Relaxed surfaces of CoNiGe (Pnma)

Miller indices refer to the conventional cell with roughly a = 5.0 Å, b = 3.8 Å, c = 7.2 Å. A slab's termination, or an adsorbate's site, needn't be the most stable one. Unless it was free, the lattice is the bulk crystal's, which may come from another functional.

A (100) slab (24 Co, 24 Ge and 24 Ni atoms), relaxed in r2SCAN:
72
Lattice="7.6893 0 0 3.8517 7.2358 0 0 0 28.6817" pbc="T T F"
Co 4.828 5.803 7.303
Co 8.673 5.803 7.303
Ge 0.989 0.894 7.757
Ge 4.834 0.894 7.757
Ge 2.901 4.479 7.855
Ge 6.746 4.479 7.855
Ni 4.82 3.217 7.994
Ni 8.665 3.217 7.994
Ni 6.767 6.853 8.5
Ni 10.611 6.853 8.5
Co 2.889 2.005 9.086
Co 6.733 2.005 9.086
Co 4.817 5.224 9.586
Co 8.662 5.224 9.586
Ni 0.96 0.457 10.192
Ni 4.805 0.457 10.192
Ge 4.817 2.841 10.355
Ge 8.662 2.841 10.355
Ge 6.739 6.439 10.782
Ge 10.584 6.439 10.782
Ni 2.894 4.072 10.958
Ni 6.738 4.072 10.958
Co 2.891 1.598 11.624
Co 6.736 1.598 11.624
Co 4.825 5.653 12.055
Co 8.67 5.653 12.055
Ni 4.814 3.169 12.725
Ni 8.659 3.169 12.725
Ge 0.972 0.79 12.856
Ge 4.817 0.79 12.856
Ge 2.889 4.412 13.3
Ge 6.734 4.412 13.3
Ni 6.751 6.793 13.456
Ni 10.595 6.793 13.456
Co 2.889 2.027 14.136
Co 6.734 2.027 14.136
Co 4.807 5.209 14.545
Co 8.652 5.209 14.545
Ni 0.946 0.443 15.225
Ni 4.79 0.443 15.225
Ge 4.807 2.824 15.382
Ge 8.651 2.824 15.382
Ge 6.724 6.445 15.826
Ge 10.569 6.445 15.826
Ni 2.882 4.067 15.956
Ni 6.727 4.067 15.956
Co 2.871 1.582 16.626
Co 6.716 1.582 16.626
Co 4.805 5.638 17.058
Co 8.65 5.638 17.058
Ni 4.803 3.164 17.724
Ni 8.647 3.164 17.724
Ge 0.957 0.797 17.9
Ge 4.801 0.797 17.9
Ge 2.879 4.395 18.327
Ge 6.724 4.395 18.327
Ni 6.736 6.779 18.489
Ni 10.581 6.779 18.489
Co 2.879 2.012 19.096
Co 6.723 2.012 19.096
Co 4.807 5.231 19.596
Co 8.652 5.231 19.596
Ni 0.93 0.383 20.182
Ni 4.774 0.383 20.182
Ni 2.876 4.019 20.687
Ni 6.721 4.019 20.687
Ge 4.795 2.757 20.827
Ge 8.64 2.757 20.827
Ge 6.707 6.342 20.925
Ge 10.551 6.342 20.925
Co 2.868 1.433 21.378
Co 6.713 1.433 21.378

A (013) slab (24 Co, 24 Ge and 24 Ni atoms), relaxed in r2SCAN:
72
Lattice="5.0089 0 0 0 13.6097 0 0 0 24.5907" pbc="T T F"
Ge 4.043 6.183 6.91
Ge 3.47 12.988 6.91
Ni 3.417 3.911 7.113
Ni 4.096 10.716 7.112
Co 4.794 1.548 7.192
Ge 1.027 3.592 7.169
Co 2.72 8.353 7.192
Ge 1.478 10.397 7.169
Ni 1.631 5.924 7.306
Ni 0.874 12.729 7.306
Co 2.249 1.409 7.399
Co 0.255 8.214 7.399
Co 4.85 4.83 9.029
Co 2.663 11.635 9.029
Ni 4.078 0.246 9.128
Ge 3.535 2.565 9.061
Ni 3.435 7.051 9.128
Ge 3.978 9.37 9.061
Ge 1.465 0.118 9.341
Ge 1.04 6.923 9.341
Ni 0.929 2.431 9.409
Co 2.316 4.654 9.366
Ni 1.575 9.236 9.409
Co 0.189 11.459 9.366
Co 2.687 1.282 11.13
Ni 4.106 3.529 11.114
Ge 3.553 5.808 11.125
Co 4.826 8.087 11.13
Ni 3.408 10.334 11.114
Ge 3.96 12.613 11.125
Co 0.199 1.085 11.444
Ge 1.477 3.373 11.448
Ni 0.925 5.663 11.387
Co 2.305 7.89 11.444
Ge 1.028 10.178 11.448
Ni 1.58 12.468 11.387
Ge 3.981 2.262 13.143
Co 2.704 4.551 13.147
Ge 3.532 9.067 13.143
Co 4.81 11.355 13.146
Ni 4.084 6.777 13.203
Ni 3.429 13.582 13.203
Ni 1.601 2.106 13.476
Co 0.183 4.353 13.46
Ge 1.456 6.632 13.466
Ni 0.903 8.911 13.476
Co 2.322 11.158 13.46
Ge 1.048 13.437 13.466
Co 4.82 0.981 15.225
Ni 3.434 3.205 15.182
Co 2.693 7.786 15.225
Ni 4.08 10.009 15.182
Ge 3.969 5.517 15.25
Ge 3.544 12.322 15.25
Ge 1.031 3.07 15.53
Ni 1.574 5.39 15.463
Ge 1.474 9.875 15.53
Ni 0.931 12.194 15.463
Co 2.346 0.805 15.562
Co 0.159 7.61 15.562
Co 4.753 4.226 17.192
Co 2.76 11.031 17.192
Ni 3.378 6.516 17.285
Ni 4.135 13.321 17.285
Ge 3.531 2.043 17.421
Co 2.289 4.087 17.399
Ge 3.982 8.848 17.421
Co 0.215 10.892 17.399
Ni 0.913 1.724 17.478
Ni 1.591 8.529 17.478
Ge 0.966 6.257 17.68
Ge 1.539 13.062 17.68

A (101) slab (24 Co, 24 Ge and 24 Ni atoms), relaxed in r2SCAN:
72
Lattice="7.6893 0 0 3.8517 8.8003 0 0 0 25.5429" pbc="T T F"
Ge 4.813 3.223 7.076
Ge 8.658 3.223 7.076
Co 2.91 1.552 7.497
Co 6.754 1.552 7.497
Ge 0.986 0.056 7.582
Ge 4.831 0.056 7.582
Co 4.781 5.704 7.729
Co 8.625 5.704 7.729
Ni 6.764 7.624 7.765
Ni 10.609 7.624 7.765
Ni 2.891 3.913 8.19
Ni 6.736 3.913 8.19
Ni 0.984 2.008 9.184
Ni 4.828 2.008 9.184
Ge 2.873 5.955 9.36
Ge 6.718 5.955 9.36
Ni 4.8 7.343 9.599
Ni 8.645 7.343 9.599
Co 2.899 0.365 9.683
Co 6.744 0.365 9.683
Co 4.819 4.517 9.962
Co 8.664 4.517 9.962
Ge 2.9 2.815 10.287
Ge 6.744 2.815 10.287
Ge 0.971 0.338 11.123
Ge 4.815 0.338 11.123
Co 6.73 7.363 11.442
Co 10.574 7.363 11.442
Co 4.818 2.752 11.798
Co 8.663 2.752 11.798
Ni 2.901 4.659 11.779
Ni 6.745 4.659 11.779
Ge 4.814 6.007 11.991
Ge 8.658 6.007 11.991
Ni 2.888 1.002 12.315
Ni 6.733 1.002 12.315
Ni 4.815 8.046 13.228
Ni 8.66 8.046 13.228
Ge 2.89 3.041 13.552
Ge 6.734 3.041 13.552
Co 2.885 6.295 13.745
Co 6.73 6.295 13.745
Ni 4.803 4.389 13.764
Ni 8.647 4.389 13.764
Co 0.974 1.685 14.101
Co 4.818 1.685 14.101
Ge 6.733 8.71 14.42
Ge 10.577 8.71 14.42
Ge 4.804 6.233 15.256
Ge 8.648 6.233 15.256
Co 2.884 4.531 15.581
Co 6.729 4.531 15.581
Ni 2.903 1.705 15.944
Ni 6.748 1.705 15.944
Co 4.804 8.683 15.86
Co 8.649 8.683 15.86
Ge 4.83 3.092 16.183
Ge 8.675 3.092 16.183
Ni 6.72 7.04 16.359
Ni 10.564 7.04 16.359
Ni 4.812 5.135 17.353
Ni 8.657 5.135 17.353
Ni 0.939 1.424 17.778
Ni 4.784 1.424 17.778
Co 2.923 3.344 17.814
Co 6.767 3.344 17.814
Ge 2.866 0.191 17.961
Ge 6.71 0.191 17.961
Co 4.794 7.496 18.046
Co 8.638 7.496 18.046
Ge 2.89 5.825 18.467
Ge 6.735 5.825 18.467

A (001) slab (16 Co, 16 Ge and 16 Ni atoms), relaxed in r2SCAN:
48
Lattice="5.0089 0 0 0 7.6893 0 0 0 27.5801" pbc="T T F"
Ni 4.039 2.907 7.142
Ni 4.039 6.752 7.142
Ge 1.481 2.897 7.266
Ge 1.481 6.741 7.266
Co 2.703 0.977 8.201
Co 2.703 4.822 8.201
Co 0.26 0.978 8.409
Co 0.26 4.823 8.409
Ge 4.008 2.892 9.403
Ge 4.008 6.736 9.403
Ni 1.589 2.907 9.737
Ni 1.589 6.752 9.737
Ni 3.418 0.962 10.622
Ni 3.418 4.807 10.622
Ge 1.03 0.978 10.926
Ge 1.03 4.823 10.926
Co 4.824 2.891 11.786
Co 4.824 6.736 11.786
Co 2.321 2.898 12.184
Co 2.321 6.743 12.184
Ge 3.555 0.969 13.006
Ge 3.555 4.814 13.006
Ni 0.917 0.98 13.326
Ni 0.917 4.825 13.326
Ni 4.092 2.886 14.254
Ni 4.092 6.73 14.254
Ge 1.454 2.896 14.574
Ge 1.454 6.741 14.574
Co 2.688 0.968 15.396
Co 2.688 4.812 15.396
Co 0.185 0.974 15.794
Co 0.185 4.819 15.794
Ge 3.979 2.888 16.654
Ge 3.979 6.732 16.654
Ni 1.591 2.904 16.958
Ni 1.591 6.748 16.958
Ni 3.42 0.959 17.843
Ni 3.42 4.803 17.843
Ge 1 0.974 18.178
Ge 1 4.819 18.178
Co 4.749 2.887 19.171
Co 4.749 6.732 19.171
Co 2.306 2.889 19.379
Co 2.306 6.733 19.379
Ge 3.528 0.969 20.315
Ge 3.528 4.814 20.315
Ni 0.97 0.958 20.438
Ni 0.97 4.803 20.438
